Relaxed structures: Hf2CoNi6

The outermost plane of Ni on both faces of a (001) film of Hf2CoNi6 was replaced by Ru, Pd or Pt. The film has 18 atoms in its cell. They relaxed, at the in-plane lattice that an earlier step gave it.

A (001) film of Hf2CoNi6, about 12 Å thick (on the ordered crystal's own axes), spin-polarized, relaxed in PBEsol:
18
Lattice="4.6451 0 0 -2.2857 4.0013 0 0 0 23.0238" pbc="T T F"
Ni 2.026 1.901 6.536
Ni -0.307 3.222 6.536
Hf -0.323 0.566 6.978
Ni 1.969 0.565 8.537
Co -1.451 2.539 8.514
Ni 0.873 2.592 8.537
Hf -0.339 0.594 10.159
Ni 2.03 1.911 10.581
Ni -0.318 3.223 10.581
Ni 2.856 0.465 12.443
Ni 0.508 1.777 12.443
Hf -1.768 3.094 12.865
Co -0.656 1.149 14.51
Ni 1.665 1.096 14.487
Ni 0.57 3.124 14.487
Hf -1.783 3.122 16.045
Ni 2.846 0.466 16.488
Ni 0.512 1.787 16.488

A (001) film of Hf2CoNi6, about 12 Å thick (on the ordered crystal's own axes), with Ru for the outermost Ni, relaxed in PBEsol:
18
Lattice="4.6451 0 0 -2.2857 4.0013 0 0 0 22.9531" pbc="T T F"
Ru 2.022 1.887 6.339
Ru -0.293 3.218 6.339
Hf -0.316 0.552 6.987
Ni 1.986 0.56 8.505
Co -1.453 2.543 8.464
Ni 0.868 2.575 8.505
Hf -0.339 0.593 10.13
Ni 2.029 1.907 10.541
Ni -0.314 3.222 10.541
Ni 2.852 0.466 12.412
Ni 0.509 1.781 12.412
Hf -1.768 3.095 12.823
Ni 1.67 1.114 14.448
Ni 0.552 3.128 14.448
Co -0.654 1.145 14.489
Hf -1.791 3.136 15.966
Ru 2.831 0.47 16.614
Ru 0.517 1.801 16.614

A (001) film of Hf2CoNi6, about 12 Å thick (on the ordered crystal's own axes), with Pd for the outermost Ni, spin-polarized, relaxed in PBEsol:
18
Lattice="4.6451 0 0 -2.2857 4.0013 0 0 0 22.9531" pbc="T T F"
Pd 2.021 1.892 6.252
Pd -0.297 3.221 6.252
Hf -0.32 0.559 7
Ni 1.964 0.562 8.505
Co -1.445 2.529 8.495
Ni 0.878 2.595 8.505
Hf -0.339 0.593 10.132
Ni 2.027 1.907 10.535
Ni -0.313 3.224 10.535
Ni 2.851 0.464 12.418
Ni 0.511 1.781 12.418
Hf -1.768 3.095 12.821
Ni 1.661 1.093 14.448
Ni 0.575 3.126 14.448
Co -0.662 1.159 14.458
Hf -1.787 3.129 15.953
Pd 2.835 0.467 16.701
Pd 0.517 1.796 16.701

A (001) film of Hf2CoNi6, about 12 Å thick (on the ordered crystal's own axes), with Pt for the outermost Ni, spin-polarized, relaxed in PBEsol:
18
Lattice="4.6451 0 0 -2.2857 4.0013 0 0 0 22.9531" pbc="T T F"
Pt 2.023 1.89 6.271
Pt -0.296 3.219 6.271
Hf -0.319 0.558 6.906
Ni 1.971 0.562 8.515
Co -1.45 2.538 8.487
Ni 0.875 2.589 8.515
Hf -0.338 0.593 10.125
Ni 2.032 1.912 10.542
Ni -0.32 3.222 10.542
Ni 2.858 0.467 12.411
Ni 0.506 1.777 12.411
Hf -1.768 3.096 12.828
Ni 1.664 1.099 14.438
Ni 0.568 3.127 14.438
Co -0.657 1.15 14.466
Hf -1.788 3.131 16.047
Pt 2.834 0.47 16.682
Pt 0.515 1.798 16.682
